Relaxed surfaces of CoOs3Si6 (P-4c2)

Miller indices refer to the conventional cell with roughly a = 5.5 Å, c = 8.8 Å. A slab's termination, or an adsorbate's site, needn't be the most stable one. Unless it was free, the lattice is the bulk crystal's, which may come from another functional.

A (110) slab (12 Co, 36 Os and 72 Si atoms, net moment 4 μB), relaxed in r2SCAN with the first 40 atoms held:
120
Lattice="8.7097 0 0 0 15.7634 0 0 0 25.4889" pbc="T T F"
Si 7.814 1.598 11.128
Si 5.218 6.044 11.132
Si 7.814 9.479 11.128
Si 5.218 13.926 11.132
Si 2.207 2.487 11.729
Os 0.046 3.796 11.73
Os 4.401 3.796 11.73
Si 2.207 5.104 11.731
Co 2.196 7.736 11.73
Co 6.551 7.736 11.73
Si 2.207 10.369 11.729
Os 0.046 11.677 11.73
Os 4.401 11.677 11.73
Si 2.207 12.986 11.731
Co 2.196 15.618 11.73
Co 6.551 15.618 11.73
Si 5.218 1.547 12.328
Si 7.814 5.993 12.332
Si 5.218 9.429 12.328
Si 7.814 13.875 12.332
Si 6.561 3.748 13.038
Si 6.561 11.63 13.038
Si 0.863 0.39 13.443
Si 3.459 7.071 13.45
Si 0.863 8.271 13.443
Si 3.459 14.952 13.45
Os 3.192 1.752 13.699
Os 7.547 1.752 13.699
Os 1.106 5.693 13.699
Os 5.461 5.693 13.699
Os 3.192 9.634 13.699
Os 7.547 9.634 13.699
Os 1.106 13.575 13.699
Os 5.461 13.575 13.699
Si 3.459 4.316 13.949
Si 3.459 12.198 13.949
Si 0.863 3.115 13.955
Si 0.863 10.997 13.955
Si 6.561 7.639 14.361
Si 6.561 15.52 14.361
Si 4.662 2.38 7.516
Si 8.428 5.223 7.523
Si 4.662 10.262 7.516
Si 8.428 13.105 7.523
Si 2.168 1.221 7.622
Si 2.214 6.408 7.618
Si 2.168 9.103 7.622
Si 2.214 14.29 7.618
Co 2.198 3.802 7.809
Os 0.14 7.708 7.846
Os 4.247 7.793 7.847
Co 2.198 11.684 7.809
Os 0.14 15.59 7.846
Os 4.247 15.674 7.847
Co 6.55 3.808 8.045
Co 6.55 11.69 8.045
Si 5.277 5.619 8.337
Si 5.277 13.5 8.337
Si 7.811 1.991 8.358
Si 7.811 9.873 8.358
Si 6.547 7.743 8.661
Si 6.547 15.624 8.661
Si 3.462 3.184 9.563
Si 0.933 4.43 9.562
Si 3.462 11.065 9.563
Si 0.933 12.311 9.562
Os 1.161 1.844 9.778
Os 5.506 1.768 9.838
Os 3.216 5.761 9.768
Os 7.586 5.838 9.836
Os 5.506 9.65 9.838
Os 1.161 9.726 9.778
Os 3.216 13.643 9.768
Os 7.586 13.719 9.836
Si 3.434 0.463 9.958
Si 0.917 7.164 9.98
Si 3.434 8.344 9.958
Si 0.917 15.045 9.98
Si 6.549 3.808 10.38
Si 6.549 11.69 10.38
Si 5.207 1.974 15.08
Si 7.845 5.439 15.096
Si 5.207 9.856 15.08
Si 7.845 13.32 15.096
Co 2.164 3.713 15.602
Co 6.521 3.714 15.578
Os 4.333 7.635 15.633
Os 0.01 7.679 15.635
Co 2.164 11.595 15.602
Co 6.521 11.595 15.578
Os 4.333 15.516 15.633
Os 0.01 15.56 15.635
Si 2.173 1.082 15.663
Si 2.168 6.339 15.655
Si 2.173 8.964 15.663
Si 2.168 14.22 15.655
Si 7.767 1.968 16.423
Si 5.27 5.464 16.405
Si 7.767 9.85 16.423
Si 5.27 13.346 16.405
Si 6.521 7.657 17.085
Si 6.521 15.539 17.085
Os 5.387 1.822 17.455
Si 3.304 3.16 17.534
Si 1.021 4.263 17.53
Os 7.655 5.612 17.46
Os 5.387 9.704 17.455
Si 3.304 11.042 17.534
Si 1.021 12.145 17.53
Os 7.655 13.493 17.46
Os 1.23 1.777 17.57
Os 3.101 5.646 17.57
Os 1.23 9.659 17.57
Os 3.101 13.528 17.57
Si 3.403 0.356 17.877
Si 0.94 7.069 17.875
Si 3.403 8.238 17.877
Si 0.94 14.951 17.875
Si 6.511 3.722 18.11
Si 6.511 11.604 18.11

A (111) slab (12 Co, 36 Os and 72 Si atoms, net moment 3.1 μB), relaxed in r2SCAN with the first 48 atoms held:
120
Lattice="10.3954 0 0 -4.1992 14.4945 0 0 0 25.4663" pbc="T T F"
Si 2.262 3.727 10.778
Si 5.36 10.974 10.778
Os 7.336 0.992 10.939
Os 0.038 8.239 10.939
Si 7.183 3.448 11.1
Si -0.115 10.695 11.1
Si 4.983 1.946 11.226
Si -2.314 9.193 11.226
Os 4.575 4.236 11.376
Os -2.722 11.483 11.376
Si 9.66 1.421 11.83
Co 0.291 3.845 11.825
Si 1.335 6.262 11.829
Si 2.363 8.668 11.83
Co 3.389 11.093 11.825
Si 4.433 13.509 11.829
Os 7.872 7.112 12.235
Os 0.575 14.36 12.235
Si 6.011 5.738 12.432
Si -1.286 12.985 12.432
Si 2.384 1.11 12.525
Si 5.482 8.357 12.525
Os 3.687 6.679 12.733
Os -3.61 13.927 12.733
Si -1.265 5.092 12.837
Si 1.833 12.339 12.837
Os 8.224 2.676 13.17
Os 0.927 9.923 13.17
Si 6.91 0.434 13.303
Si -0.387 7.681 13.303
Co 3.939 2.286 13.619
Si 5.911 3.339 13.591
Si 3.262 4.416 13.615
Co 7.038 9.533 13.619
Si -1.387 10.586 13.591
Si 6.36 11.663 13.615
Si 0.436 3.059 13.912
Si 3.534 10.307 13.912
Os 1.125 5.553 14.029
Os 4.223 12.8 14.029
Si 9.559 0.607 14.367
Si 2.262 7.854 14.367
Os 7.336 5.12 14.527
Os 0.038 12.367 14.527
Si 4.084 0.328 14.688
Si 7.183 7.575 14.688
Si 4.983 6.073 14.815
Si -2.314 13.321 14.815
Si 7.912 5.011 7.778
Si 0.615 12.258 7.778
Si 5.313 5.948 7.966
Si -1.984 13.196 7.966
Si 1.976 1.096 8.133
Os 7.368 7.223 8.109
Si 5.074 8.344 8.133
Os 0.071 14.47 8.109
Si 2.673 4.624 8.349
Si 5.771 11.871 8.349
Co 3.31 6.835 8.394
Co -3.988 14.083 8.394
Si 6.029 1.5 8.666
Si -1.268 8.747 8.666
Os 7.867 3.024 8.886
Si 5.599 3.891 8.855
Os 0.57 10.271 8.886
Si -1.698 11.138 8.855
Si 9.049 0.983 9.117
Os 3.684 2.536 9.149
Si 1.752 8.23 9.117
Os 6.782 9.784 9.149
Si -0.296 3.592 9.645
Os 0.999 5.693 9.637
Si 2.802 10.839 9.645
Os 4.097 12.941 9.637
Si -1.362 6.419 9.86
Si 1.736 13.666 9.86
Co 6.923 5.431 10.132
Co -0.374 12.679 10.132
Si 3.303 0.335 10.239
Si 6.401 7.582 10.239
Si 3.612 6.171 10.372
Si -3.686 13.418 10.372
Os 1.168 1.458 10.466
Os 4.266 8.705 10.466
Os 1.544 1.147 14.918
Os 4.642 8.394 14.918
Co 7.62 0.613 15.429
Si 8.64 3.2 15.414
Co 0.322 7.86 15.429
Si 1.342 10.447 15.414
Si -0.694 5.538 15.617
Si 2.404 12.786 15.617
Os 4.829 3.973 15.72
Os -2.469 11.22 15.72
Si 6.002 1.962 16.18
Os 0.491 3.549 16.229
Si 2.339 5.189 16.18
Si -1.296 9.21 16.18
Os 3.589 10.796 16.229
Si 5.438 12.437 16.18
Si 2.797 2.722 16.294
Si 5.895 9.969 16.294
Os 8.159 6.873 16.736
Os 0.862 14.12 16.736
Si 7.073 4.571 16.918
Si -0.225 11.818 16.918
Si -0.131 1.238 17.004
Co 4.029 6.467 16.966
Si 2.967 8.485 17.004
Co -3.268 13.715 16.966
Si 2.841 0.38 17.226
Si 5.939 7.627 17.226
Os 8.115 2.355 17.478
Os 0.818 9.602 17.478
Os 4.45 2.17 17.911
Os 7.548 9.418 17.911
Si 6.621 0.695 18.141
Si 4.169 4.558 18.078
Si -0.676 7.942 18.141
Si -3.129 11.805 18.078
